Relaxed point defects in Li6ErB3O9 (P21/c)

Each is one defect in a periodic cell, named by the atoms that it adds and removes. Nearby atoms may have rearranged, and its site needn't be the most stable one. Unless it was free, the lattice is the bulk crystal's, which may come from another functional.

One O vacancy (B36Er12Li72O107, charge +2), loosely relaxed in r2SCAN:
227
Lattice="-8.8523 0 6.3775 3.6836 0 12.7192 0 16.2657 0" pbc="T T T"
O -0.379 9.673 0.648
Li -0.053 0.59 1.028
B 0.053 14.49 1.156
O 0.178 13.133 1.394
O -2.011 7.027 1.474
O -1.006 4.913 1.699
B -0.974 6.265 1.985
Li -0.977 8.628 2.105
O -0.469 1.446 2.658
O 0.015 6.872 2.718
Li -2.187 0.576 2.815
O -2.48 12.931 2.792
Li -1.246 3.359 2.913
O -3.481 15.053 2.901
B 0.651 1.993 3.209
B -2.37 14.267 3.166
O -4.545 10.862 3.419
Li -0.491 12.886 3.435
Li 0.369 15.811 3.496
O 0.744 3.323 3.568
Li -3.586 8.948 3.652
O -1.77 9.406 3.688
O -1.232 14.778 3.715
Li -2.63 11.436 4.031
Er -4.107 3.123 4.166
O -5.72 13.231 4.175
B -4.115 6.011 4.294
Li -0.849 7.633 4.29
Li -4.211 16.18 4.308
B -0.775 9.988 4.421
O -4.185 7.364 4.491
O -2.859 1.108 4.645
O -0.672 11.351 4.646
O -1.897 3.23 4.917
O -6.846 9.264 4.933
O 0.226 9.213 4.981
B -1.819 1.867 5.149
Er -5.573 11.229 5.344
B -5.615 14.033 5.291
O -5.618 15.378 5.252
Li -1.75 15.748 5.261
O -3.977 5.149 5.364
Li 0.048 3.321 5.522
Li -7.052 3.459 5.467
Er 1.49 11.143 5.472
Li -5.504 8.162 5.557
Li 1.04 0.771 5.735
Li -6.081 0.899 5.736
O -0.793 1.261 5.833
O -7.928 1.313 5.876
O -1.311 6.68 5.853
O -3.347 11.408 5.976
Li -2.076 4.78 6.098
Li -2.963 7.574 6.1
O -5.181 2.927 6.184
B -0.178 6.129 6.372
B -7.362 6.336 6.541
Li -7.807 8.61 6.52
O -4.573 9.491 6.545
B -3.336 10.119 6.5
O 1.694 13.348 6.474
O -5.446 13.352 6.499
O 0.961 6.883 6.6
Li -1.39 11.451 6.635
Li -8.57 11.576 6.59
O -7.15 4.987 6.718
Li -0.478 8.615 6.724
O -0.097 4.798 6.752
O -2.634 14.949 6.831
O -2.19 9.497 6.887
Li -4.437 15.47 6.876
O -6.42 7.222 7.102
Li -3.507 12.917 7.188
Li -1.668 0.481 7.423
O -4.941 0.904 7.411
B -4.956 2.249 7.369
Er -4.945 5.025 7.387
O 0.488 11.14 7.426
Li 2.035 8.17 7.484
O -6.717 11.198 7.516
B -1.631 14.358 7.555
O -1.582 13.003 7.84
O -3.7 6.974 7.867
Li -4.989 8.213 7.871
O -2.727 4.865 8.11
O -0.589 15.123 8.052
O -7.76 15.275 8.052
Li 0.781 0.059 8.381
Li -6.388 0.227 8.366
B -2.656 6.216 8.375
O 0.602 8.963 8.407
O -4.814 3.026 8.508
O 2.308 2.954 8.488
Li -2.515 8.595 8.506
B 0.627 10.308 8.526
Er 0.677 13.183 8.542
Er -6.501 13.478 8.46
B -6.558 10.598 8.602
Li -7.968 4.722 8.683
Li -0.791 4.745 8.698
O -2.161 1.407 9.001
Li -7.011 7.02 8.971
Li 0.202 7.216 8.985
Li -3.894 0.623 9.137
O -1.653 6.821 9.084
O -5.18 15.147 9.147
O -4.353 12.947 9.175
O 1.912 15.058 9.227
Li -2.92 3.32 9.288
O -6.064 5.226 9.384
O 1.117 5.256 9.356
B -1.035 1.956 9.544
B -4.133 14.286 9.504
O -6.396 10.14 9.744
O 0.874 10.927 9.738
O 0.101 1.206 9.775
Li -2.152 12.947 9.831
O -7.075 1.228 9.86
O -0.96 3.286 9.935
Li -1.316 15.731 9.87
O -3.434 9.418 10.029
Li 1.81 9.015 10.087
O -3 14.743 10.085
Li 2.773 11.475 10.35
Er -5.834 3.101 10.543
Er 1.304 3.09 10.517
B -5.819 5.935 10.545
O -5.842 7.3 10.504
Li -4.23 11.621 10.529
O -7.299 13.038 10.508
B 1.34 5.918 10.559
O 1.356 7.271 10.607
Li -5.143 8.98 10.578
O -0.306 13.235 10.566
Li -5.92 16.196 10.618
Li 1.203 16.2 10.648
Li -2.486 7.635 10.663
B -2.442 10.03 10.754
O -4.567 1.11 10.973
O 2.576 1.143 10.978
O -2.386 11.39 11.012
O -3.625 3.237 11.278
O -1.419 9.273 11.284
B -3.546 1.874 11.514
Li -0.051 8.085 11.531
O -7.3 15.272 11.456
Li -7.234 8.039 11.574
B -7.273 13.927 11.599
O -0.234 15.416 11.572
Li -3.452 15.765 11.624
O 1.488 5.136 11.687
O -5.625 5.232 11.709
B -0.202 14.069 11.665
Er -0.158 11.227 11.765
Li -1.661 3.346 11.879
Li -0.7 0.872 12.184
O -2.544 1.278 12.231
O -3.042 6.724 12.222
Li 2.292 7.498 12.336
O -5.095 11.407 12.28
O 2.065 11.462 12.342
Li 3.34 4.837 12.397
Li -4.844 7.191 12.376
O 1.106 9.322 12.438
O -6.847 2.887 12.535
O 0.247 2.862 12.536
Li -3.769 4.744 12.502
O -6.037 9.278 12.473
B -1.898 6.163 12.712
B -4.944 10.1 12.745
B 2.182 10.132 12.743
O -0.738 6.895 12.85
O 0.007 13.446 12.89
O -1.825 4.84 13.129
Li -2.196 8.642 13.073
Li -3.014 11.45 13.058
O -4.345 14.957 13.188
O 2.733 15.071 13.175
Li -6.194 15.357 13.213
O -3.816 9.66 13.344
Li 0.88 15.424 13.262
Li -5.197 12.898 13.551
Li 1.879 12.949 13.559
O -6.691 0.831 13.744
B -6.676 2.186 13.724
Er -6.702 4.996 13.723
Er 0.428 5.059 13.701
Li -3.422 0.487 13.795
B 0.429 2.236 13.76
Li 0.288 8.168 13.782
O -1.145 11.151 13.803
O 0.425 0.886 13.854
B -3.336 14.375 13.909
O -5.46 6.994 14.231
O -3.258 13.016 14.16
O -4.483 4.875 14.444
O -2.312 15.148 14.434
B -4.428 6.224 14.736
O -1.082 8.945 14.748
Li -0.964 0.084 14.802
Li -4.358 8.608 14.805
O 0.552 3.057 14.871
B -1.061 10.294 14.882
Er -1.037 13.189 14.896
Li -2.522 4.833 15.071
O -3.885 1.449 15.356
Li -5.619 0.619 15.506
O -3.429 6.813 15.463
Li -1.637 7.327 15.538
O -5.927 12.948 15.493
Li -4.657 3.326 15.603
O -0.591 5.447 15.757
B -2.766 1.987 15.918
B -5.825 14.284 15.877
O -1.664 1.21 16.239
Li -3.936 12.927 16.163
Li -3.035 15.716 16.247
O -2.656 3.33 16.258
O -5.189 9.435 16.404
O -4.704 14.796 16.454
Li -4.313 7.642 16.949
B -4.189 10.032 17.119
O -4.122 11.388 17.393
O -5.304 3.27 17.616
B -5.241 1.912 17.869
Li -5.193 15.816 17.97
O -4.759 6.829 18.592

One O vacancy (B36Er12Li72O107), relaxed in r2SCAN:
227
Lattice="-8.8523 0 6.3775 3.6836 0 12.7192 0 16.2657 0" pbc="T T T"
O -0.415 9.571 0.531
Li 0.025 0.474 1.086
B 0.11 14.363 1.201
O -1.992 7.026 1.465
O 0.181 13.002 1.454
O -1.016 4.907 1.713
B -0.954 6.266 1.969
Li -0.893 8.64 2.104
O -0.458 1.435 2.64
O 0.059 6.866 2.678
Li -2.152 0.552 2.835
O -2.48 12.949 2.801
Li -1.223 3.342 2.895
O -3.513 15.046 2.935
B 0.667 1.974 3.185
B -2.387 14.281 3.182
O -4.549 10.969 3.381
Li -0.494 12.911 3.461
Li 0.43 15.696 3.527
O 0.754 3.31 3.556
O -1.78 9.414 3.681
O -1.259 14.812 3.73
Li -3.653 9.013 3.769
Li -2.637 11.476 4.034
Er -4.121 3.089 4.163
B -4.12 5.923 4.228
O -5.751 13.239 4.235
O -4.14 7.271 4.329
Li -0.836 7.641 4.262
Li -4.225 16.187 4.331
B -0.77 10.008 4.395
O -2.856 1.11 4.647
O -0.693 11.365 4.645
O -1.904 3.24 4.907
O 0.255 9.236 4.916
B -1.829 1.882 5.161
O 1.502 15.391 5.218
O -4.001 5.108 5.339
Li -5.513 8.059 5.316
B 1.521 14.04 5.317
O -5.632 15.393 5.277
Li -1.747 15.771 5.284
Er -5.593 11.218 5.4
Er 1.536 11.198 5.367
B -5.63 14.042 5.352
Li 0.042 3.344 5.511
Li -7.069 3.379 5.51
Li -6.1 0.875 5.833
Li 1.035 0.862 5.801
O -1.333 6.685 5.815
O -7.954 1.278 5.897
O -0.817 1.292 5.877
Li -3.026 7.591 6.013
O -3.34 11.449 5.989
Li -2.102 4.795 6.088
O -4.346 9.338 6.065
O -5.185 2.825 6.179
B -7.347 6.229 6.438
B -0.205 6.154 6.363
B -3.238 10.115 6.356
O 1.731 13.432 6.545
O 0.922 6.919 6.613
Li -1.346 11.474 6.648
O -5.435 13.39 6.566
O -0.11 4.821 6.743
O -7.194 4.881 6.73
Li -0.439 8.681 6.722
Li -7.551 8.813 6.719
Li -8.482 11.446 6.677
O -6.297 7.057 6.841
O -2.12 9.589 6.925
O -2.633 14.969 6.853
Li -4.488 15.386 6.934
Li -3.49 12.906 7.229
Li -1.697 0.489 7.446
B -4.959 2.209 7.401
Er -4.983 5.063 7.372
O -6.597 11.037 7.425
O 0.533 11.155 7.399
O -4.943 0.859 7.502
Li 2.041 8.195 7.472
Li -5.058 8.326 7.578
B -1.623 14.379 7.569
O -3.723 7.039 7.824
O -1.549 13.023 7.831
O -2.761 4.912 8.09
O -7.72 15.13 8.1
O -0.593 15.15 8.08
B -2.691 6.271 8.342
Li -6.355 0.051 8.425
Li 0.777 0.068 8.407
O 0.64 8.988 8.416
O -4.824 3.039 8.5
O 2.297 3.021 8.493
Li -2.597 8.639 8.482
B -6.402 10.171 8.51
B 0.65 10.338 8.506
Er -6.46 13.111 8.579
Er 0.675 13.168 8.562
Li -7.937 4.805 8.719
Li -0.816 4.793 8.694
Li -6.945 7.331 8.918
O -2.182 1.445 9.002
Li 0.172 7.262 9.005
O -1.683 6.863 9.058
Li -3.869 0.551 9.193
O -4.204 12.929 9.179
Li -2.95 3.345 9.263
O 1.103 5.31 9.35
O -5.241 15.028 9.271
O 1.897 15.055 9.267
O -6.037 5.273 9.366
B -1.055 1.98 9.547
B -4.118 14.269 9.54
O -6.273 10.859 9.728
O 0.857 10.965 9.728
O -7.056 1.215 9.818
O 0.072 1.217 9.797
Li -2.214 12.923 9.835
O -0.964 3.314 9.924
Li -1.299 15.708 9.896
Li 1.791 9.012 10.072
O -3.468 9.415 10.062
O -2.994 14.812 10.085
Li -5.316 9.064 10.153
Li -4.339 11.449 10.391
Li 2.774 11.481 10.393
Er -5.841 3.106 10.522
Er 1.291 3.094 10.517
B -5.835 5.947 10.559
B 1.318 5.935 10.572
O -5.83 7.303 10.597
Li -2.545 7.652 10.639
O -7.449 13.209 10.593
O -0.336 13.244 10.585
O 1.331 7.285 10.666
Li -5.941 16.19 10.664
Li 1.182 16.203 10.658
B -2.464 10.016 10.772
O -4.576 1.113 10.998
O 2.552 1.117 10.996
O -2.402 11.375 11.022
O -3.629 3.243 11.269
O -1.434 9.253 11.285
B -3.553 1.884 11.522
Li -7.222 8.058 11.592
Li -0.075 8.066 11.611
O -0.226 15.415 11.598
Li -3.472 15.775 11.642
O 1.443 5.112 11.675
O -5.695 5.158 11.686
B -0.214 14.065 11.69
Er -0.19 11.229 11.756
Li -1.676 3.345 11.878
Li -0.693 0.875 12.189
O -2.546 1.294 12.242
O -3.041 6.692 12.186
O -5.07 11.431 12.344
O 2.06 11.449 12.337
Li -3.815 4.8 12.443
Li 3.33 4.815 12.413
Li -4.749 7.553 12.361
Li 2.403 7.617 12.374
O -6.88 2.848 12.542
O 0.242 2.826 12.537
O -6.081 9.322 12.457
O 1.019 9.354 12.468
B -1.915 6.156 12.735
B -4.966 10.1 12.725
B 2.145 10.116 12.712
O -0.004 13.439 12.912
O -0.79 6.92 12.991
Li -3.076 11.47 13.016
O -1.822 4.822 13.106
Li -2.153 8.686 13.09
O -4.344 14.977 13.213
O 2.783 14.954 13.204
O -3.84 9.579 13.282
Li -6.199 15.385 13.27
Li 0.932 15.388 13.262
Li -5.22 12.909 13.58
Li 1.914 12.924 13.566
Er -6.705 5.043 13.703
Er 0.435 5.043 13.699
Li -3.418 0.486 13.811
O -6.669 0.858 13.839
B -6.677 2.208 13.759
B 0.456 2.202 13.759
O -1.198 11.159 13.773
O 0.462 0.851 13.853
Li 0.317 8.203 13.863
B -3.342 14.381 13.934
O -5.443 7.017 14.19
O -3.275 13.024 14.191
O -4.484 4.89 14.439
O -2.314 15.148 14.455
B -4.416 6.246 14.704
Li -0.943 0.06 14.795
Li -4.336 8.617 14.823
O -1.095 8.991 14.792
O 0.584 3.024 14.863
B -1.077 10.34 14.88
Er -1.054 13.167 14.936
Li -2.535 4.785 15.049
O -3.905 1.441 15.366
O -3.412 6.835 15.428
Li -1.574 7.275 15.389
O -5.927 12.952 15.539
Li -5.597 0.554 15.556
Li -4.672 3.335 15.622
O -0.613 5.295 15.725
B -2.78 1.972 15.917
B -5.834 14.288 15.907
O -1.661 1.203 16.188
Li -3.941 12.924 16.197
O -2.682 3.31 16.278
Li -3.016 15.703 16.274
O -5.21 9.429 16.386
O -4.709 14.821 16.458
Li -4.295 7.651 16.984
B -4.201 10.016 17.105
O -4.132 11.369 17.382
O -5.331 3.239 17.636
O -3.172 9.242 17.614
B -5.269 1.88 17.895
Li -5.197 15.773 18.015
O -4.77 6.715 18.541

One O vacancy (B36Er12Li72O107, charge -2), loosely relaxed in r2SCAN:
227
Lattice="-8.8523 0 6.3775 3.6836 0 12.7192 0 16.2657 0" pbc="T T T"
O -0.462 9.538 0.504
Li 0.042 0.483 1.094
B 0.092 14.389 1.206
O -1.985 7.004 1.443
O 0.127 13.04 1.49
O -1.035 4.879 1.709
B -0.956 6.24 1.959
Li -0.831 8.626 2.098
O -0.465 1.482 2.614
O 0.058 6.826 2.672
O -2.48 12.966 2.808
Li -2.118 0.518 2.852
Li -1.226 3.338 2.891
O -3.547 15.035 2.999
B 0.666 1.99 3.172
B -2.401 14.29 3.204
O -4.532 11.013 3.348
Li -0.491 12.91 3.436
Li 0.49 15.575 3.526
O 0.762 3.326 3.562
O -1.755 9.395 3.63
O -1.269 14.85 3.718
Li -3.669 9.075 3.832
Li -2.658 11.484 4.032
Er -4.119 3.078 4.162
B -4.093 5.889 4.178
O -4.075 7.23 4.213
Li -0.834 7.641 4.247
O -5.768 13.216 4.298
B -0.757 10.001 4.351
Li -4.21 16.172 4.413
O -2.837 1.121 4.64
O -0.674 11.356 4.593
O -1.89 3.25 4.894
O 0.256 9.226 4.895
B -1.814 1.895 5.157
Li -5.494 8.035 5.167
O 1.516 15.428 5.24
O -3.956 5.094 5.302
B 1.518 14.071 5.342
O -5.632 15.366 5.325
Li -1.723 15.789 5.29
B -5.61 14.011 5.407
Li -7.077 3.33 5.539
Li 0.053 3.349 5.507
Er -5.602 11.178 5.67
Li -6.098 0.837 5.847
Li 1.045 0.885 5.8
O -1.319 6.665 5.789
O -4.22 9.26 5.84
O -7.95 1.298 5.88
O -0.804 1.317 5.884
O -3.251 11.423 5.9
Li -3.008 7.598 5.953
Li -2.095 4.805 6.069
O -5.162 2.846 6.181
B -7.319 6.136 6.344
B -3.205 10.099 6.311
B -0.192 6.152 6.351
O -6.173 6.878 6.549
O 0.931 6.918 6.601
Li -1.357 11.495 6.601
O -5.372 13.385 6.624
O 1.742 13.475 6.576
O -0.096 4.82 6.743
Li -0.425 8.735 6.72
Li -8.513 11.469 6.715
O -7.236 4.805 6.762
Li -7.543 8.938 6.779
O -2.104 9.576 6.943
O -2.596 15.06 6.854
Li -4.485 15.297 7.029
Er -4.978 5.059 7.318
Li -1.7 0.49 7.45
B -4.951 2.21 7.399
Li -5.023 8.329 7.381
O 0.524 11.167 7.393
O -4.943 0.863 7.476
Li 2.047 8.196 7.459
Li -3.602 12.54 7.454
B -1.647 14.392 7.575
O -3.717 7.044 7.799
O -1.597 13.035 7.84
O -2.759 4.916 8.068
O -0.585 15.129 8.107
O -7.749 15.184 8.066
B -6.191 10.473 8.228
B -2.693 6.279 8.323
O -6.441 9.045 8.275
Li -6.348 0.029 8.414
Li 0.776 0.058 8.41
O 0.662 8.995 8.408
O -4.821 3.031 8.504
O 2.293 3.04 8.491
Li -2.705 8.695 8.476
B 0.65 10.349 8.496
Er -6.441 12.922 8.573
Er 0.65 13.165 8.564
Li -7.929 4.816 8.705
Li -0.818 4.816 8.69
Li -6.939 7.367 8.899
O -2.185 1.478 8.988
Li 0.144 7.3 9.021
O -1.69 6.855 9.06
Li -3.874 0.537 9.201
Li -2.958 3.353 9.246
O -6.013 5.292 9.341
O 1.108 5.331 9.343
O -4.184 13.01 9.309
O -5.188 15.13 9.281
O 1.895 15.06 9.281
B -1.056 1.994 9.54
B -4.106 14.348 9.601
O -6.316 10.978 9.7
O 0.838 10.967 9.728
O -7.059 1.23 9.798
O 0.065 1.221 9.793
O -0.953 3.329 9.922
Li -5.398 9.069 9.913
Li -2.256 12.952 9.889
Li -1.277 15.698 9.909
Li 1.794 9.007 10.06
O -3.514 9.361 10.142
O -2.966 14.895 10.138
Li -4.369 11.35 10.176
Li 2.765 11.484 10.426
Er -5.843 3.115 10.508
Er 1.288 3.092 10.506
B -5.831 5.955 10.545
B 1.303 5.942 10.573
O -5.824 7.304 10.608
Li -2.553 7.642 10.634
O -0.348 13.247 10.608
O -7.495 13.263 10.62
O 1.304 7.29 10.688
Li -5.94 16.218 10.658
Li 1.18 16.202 10.667
B -2.493 9.986 10.8
O -4.587 1.145 11.036
O 2.548 1.118 10.99
O -2.415 11.349 11.01
O -3.617 3.266 11.258
O -1.444 9.227 11.293
B -3.557 1.912 11.54
Li -7.208 8.073 11.58
O -0.222 15.421 11.609
O -5.71 5.144 11.667
O 1.412 5.099 11.665
Li -0.086 8.058 11.666
Er -7.291 11.212 11.67
B -0.228 14.068 11.713
Li -3.486 15.816 11.676
Er -0.225 11.226 11.761
Li -1.675 3.339 11.871
Li -0.712 0.862 12.217
O -3.038 6.674 12.18
O -2.551 1.329 12.27
Li -4.717 7.659 12.321
Li -3.823 4.82 12.42
Li 3.319 4.793 12.43
Li 2.444 7.629 12.383
O -5.08 11.435 12.393
O 2.019 11.45 12.359
O -6.873 2.843 12.543
O 0.251 2.793 12.533
O -6.1 9.328 12.467
O 0.963 9.365 12.5
B -1.92 6.149 12.75
B -4.985 10.101 12.735
B 2.101 10.114 12.723
O -0.037 13.453 12.94
Li -3.117 11.49 12.999
O -1.817 4.806 13.093
O -0.811 6.918 13.059
Li -2.147 8.733 13.115
O -4.338 15.009 13.244
O 2.756 14.975 13.193
O -3.858 9.555 13.278
Li -6.198 15.388 13.278
Li 0.911 15.373 13.271
Li -5.242 12.898 13.61
Li 1.901 12.934 13.586
Er 0.433 5.028 13.698
Er -6.699 5.056 13.695
Li -3.403 0.484 13.847
B -6.676 2.215 13.765
B 0.451 2.178 13.764
O -1.244 11.158 13.754
O 0.435 0.829 13.876
O -6.669 0.866 13.86
Li 0.331 8.221 13.931
B -3.349 14.391 13.969
O -5.436 7.014 14.182
O -3.294 13.035 14.221
O -4.476 4.888 14.428
O -2.322 15.152 14.5
B -4.407 6.246 14.695
Li -4.331 8.618 14.839
O -1.128 9.005 14.809
Li -0.945 0.042 14.861
O 0.581 3.007 14.857
B -1.095 10.358 14.884
Er -1.07 13.123 15.004
Li -2.534 4.768 15.05
Li -1.548 7.262 15.32
O -3.918 1.453 15.371
O -3.401 6.828 15.42
Li -5.586 0.516 15.564
Li -4.675 3.337 15.619
O -5.95 12.95 15.564
O -0.631 5.22 15.7
B -2.795 1.96 15.947
B -5.843 14.282 15.926
O -1.687 1.182 16.245
O -2.688 3.301 16.294
Li -3.93 12.89 16.268
Li -2.985 15.618 16.334
O -5.207 9.394 16.399
O -4.717 14.819 16.475
Li -4.261 7.654 17.02
B -4.211 10.01 17.134
O -4.185 11.353 17.406
O -5.347 3.244 17.622
O -3.193 9.234 17.663
B -5.275 1.886 17.881
Li -5.201 15.769 18.032
O -4.778 6.635 18.515

One O vacancy (B36Er12Li72O107, charge -1, atomic moments summing to 0.5 μB), loosely relaxed in r2SCAN:
227
Lattice="-8.8523 0 6.3775 3.6836 0 12.7192 0 16.2657 0" pbc="T T T"
O -0.447 9.54 0.509
Li 0.041 0.474 1.093
B 0.104 14.375 1.206
O -1.991 7.014 1.456
O 0.159 13.019 1.474
O -1.029 4.894 1.716
B -0.955 6.254 1.965
Li -0.868 8.632 2.101
O -0.461 1.458 2.626
O 0.06 6.851 2.669
Li -2.129 0.528 2.85
O -2.477 12.954 2.807
Li -1.223 3.337 2.894
O -3.541 15.03 2.992
B 0.669 1.98 3.177
B -2.398 14.282 3.199
O -4.555 11.001 3.38
Li -0.493 12.914 3.441
Li 0.463 15.634 3.531
O 0.762 3.317 3.556
O -1.775 9.414 3.65
O -1.266 14.833 3.721
Li -3.671 9.052 3.823
Li -2.658 11.484 4.037
Er -4.117 3.077 4.163
B -4.099 5.895 4.191
O -4.086 7.239 4.244
Li -0.836 7.646 4.247
O -5.769 13.213 4.288
B -0.766 10.012 4.362
Li -4.216 16.171 4.393
O -2.843 1.111 4.647
O -0.688 11.367 4.616
O -1.891 3.239 4.9
O 0.259 9.241 4.883
O -6.87 9.245 4.963
B -1.816 1.883 5.161
Li -5.5 8.037 5.183
O 1.509 15.418 5.242
O -3.965 5.097 5.313
B 1.514 14.065 5.34
O -5.632 15.366 5.321
Li -1.734 15.776 5.29
B -5.629 14.014 5.395
Li -7.078 3.334 5.533
Li 0.053 3.35 5.506
Er -5.598 11.19 5.592
Li -6.094 0.852 5.837
Li 1.046 0.884 5.803
O -1.323 6.678 5.793
O -7.949 1.285 5.888
O -0.808 1.298 5.883
O -4.253 9.282 5.911
O -3.291 11.429 5.945
Li -3.022 7.566 5.961
Li -2.091 4.798 6.073
O -5.165 2.835 6.184
B -0.194 6.159 6.347
B -3.198 10.095 6.306
B -7.321 6.151 6.361
O -6.188 6.908 6.597
O 0.932 6.925 6.588
Li -1.344 11.483 6.625
O -5.418 13.37 6.612
O 1.735 13.455 6.565
O -0.098 4.828 6.738
Li -0.422 8.707 6.71
Li -8.536 11.455 6.71
O -7.23 4.817 6.751
Li -7.56 8.793 6.758
O -2.1 9.584 6.931
O -2.617 15.01 6.857
Li -4.489 15.338 6.994
Er -4.978 5.053 7.328
Li -1.703 0.484 7.448
B -4.951 2.204 7.403
Li 2.046 8.201 7.448
Li -5.05 8.277 7.399
O 0.535 11.163 7.391
Li -3.54 12.725 7.352
O -4.941 0.856 7.491
B -1.636 14.381 7.574
O -3.718 7.039 7.798
O -1.576 13.023 7.834
O -2.759 4.914 8.074
O -0.59 15.133 8.096
O -7.735 15.157 8.087
B -2.693 6.275 8.325
O -6.45 9.08 8.288
B -6.295 10.487 8.273
Li -6.352 0.039 8.421
Li 0.777 0.059 8.403
O 0.661 8.991 8.406
O -4.821 3.027 8.506
O 2.297 3.04 8.492
Li -2.648 8.655 8.466
B 0.654 10.344 8.498
Er -6.44 13.032 8.605
Er 0.664 13.161 8.566
Li -7.93 4.809 8.704
Li -0.814 4.806 8.688
Li -6.94 7.359 8.919
O -2.183 1.461 8.995
Li 0.154 7.288 9.02
O -1.691 6.864 9.054
Li -3.868 0.546 9.203
O -4.171 12.977 9.249
Li -2.953 3.349 9.254
O -6.019 5.293 9.341
O 1.105 5.334 9.344
O -5.22 15.069 9.278
O 1.899 15.051 9.271
B -1.053 1.985 9.541
B -4.105 14.316 9.574
O -6.295 11.009 9.669
O 0.842 10.965 9.728
O -7.056 1.22 9.807
O 0.071 1.217 9.788
O -0.956 3.319 9.92
Li -5.377 9.071 9.945
Li -2.232 12.941 9.869
Li -1.286 15.712 9.902
Li 1.801 9.005 10.057
O -3.501 9.41 10.073
O -2.98 14.873 10.112
Li -4.363 11.426 10.322
Li 2.766 11.479 10.424
Er -5.843 3.109 10.516
Er 1.291 3.087 10.509
B -5.825 5.957 10.544
B 1.306 5.943 10.575
O -5.813 7.309 10.601
Li -2.563 7.653 10.629
O -0.343 13.243 10.601
O -7.49 13.252 10.615
O 1.311 7.293 10.689
Li -5.943 16.203 10.663
Li 1.179 16.2 10.657
B -2.489 10.007 10.774
O -4.584 1.126 11.018
O 2.549 1.109 10.996
O -2.415 11.366 11.021
O -3.622 3.251 11.263
O -1.456 9.24 11.282
B -3.557 1.895 11.533
Li -7.21 8.074 11.569
O -0.222 15.415 11.604
O 1.42 5.105 11.67
O -5.703 5.151 11.667
Li -0.09 8.065 11.651
Er -7.308 11.217 11.692
B -0.224 14.064 11.708
Li -3.48 15.798 11.668
Er -0.215 11.229 11.764
Li -1.676 3.341 11.872
Li -0.707 0.862 12.214
O -3.04 6.686 12.178
O -2.552 1.308 12.26
Li -4.728 7.626 12.333
O -5.071 11.443 12.343
Li -3.818 4.815 12.423
Li 3.321 4.796 12.43
Li 2.42 7.614 12.384
O -6.099 9.341 12.444
O 2.033 11.446 12.36
O -6.875 2.845 12.542
O 0.249 2.798 12.536
O 0.971 9.363 12.503
B -1.921 6.159 12.746
B -4.981 10.11 12.71
B 2.111 10.108 12.724
O -0.027 13.444 12.933
Li -3.097 11.481 13.012
O -1.817 4.817 13.091
O -0.812 6.928 13.053
Li -2.152 8.722 13.108
O -4.339 14.989 13.236
O 2.77 14.957 13.2
O -3.859 9.573 13.268
Li -6.195 15.392 13.28
Li 0.923 15.38 13.262
Li -5.234 12.901 13.594
Li 1.901 12.932 13.583
Er 0.431 5.033 13.705
Er -6.698 5.057 13.695
Li -3.409 0.481 13.837
B -6.673 2.217 13.765
B 0.453 2.182 13.765
O -1.223 11.154 13.775
O 0.443 0.832 13.875
O -6.664 0.867 13.857
Li 0.32 8.217 13.919
B -3.347 14.38 13.963
O -5.436 7.029 14.182
O -3.292 13.023 14.217
O -4.476 4.902 14.436
O -2.321 15.143 14.493
B -4.408 6.26 14.699
Li -0.945 0.043 14.848
Li -4.329 8.634 14.836
O -1.126 9.001 14.82
O 0.584 3.01 14.861
B -1.097 10.351 14.902
Li -2.535 4.765 15.048
Er -1.066 13.136 14.99
Li -1.548 7.251 15.325
O -3.914 1.444 15.374
O -3.405 6.847 15.426
Li -5.591 0.53 15.563
Li -4.673 3.339 15.622
O -5.937 12.941 15.56
O -0.632 5.24 15.706
B -2.792 1.958 15.944
B -5.837 14.277 15.921
O -1.684 1.179 16.242
O -2.684 3.297 16.292
Li -3.937 12.897 16.256
Li -2.998 15.65 16.319
O -5.197 9.424 16.411
O -4.713 14.811 16.474
Li -4.277 7.656 17.008
B -4.207 10.021 17.157
O -4.165 11.366 17.447
O -5.343 3.234 17.632
B -5.273 1.876 17.889
Li -5.202 15.766 18.027
O -4.773 6.667 18.533
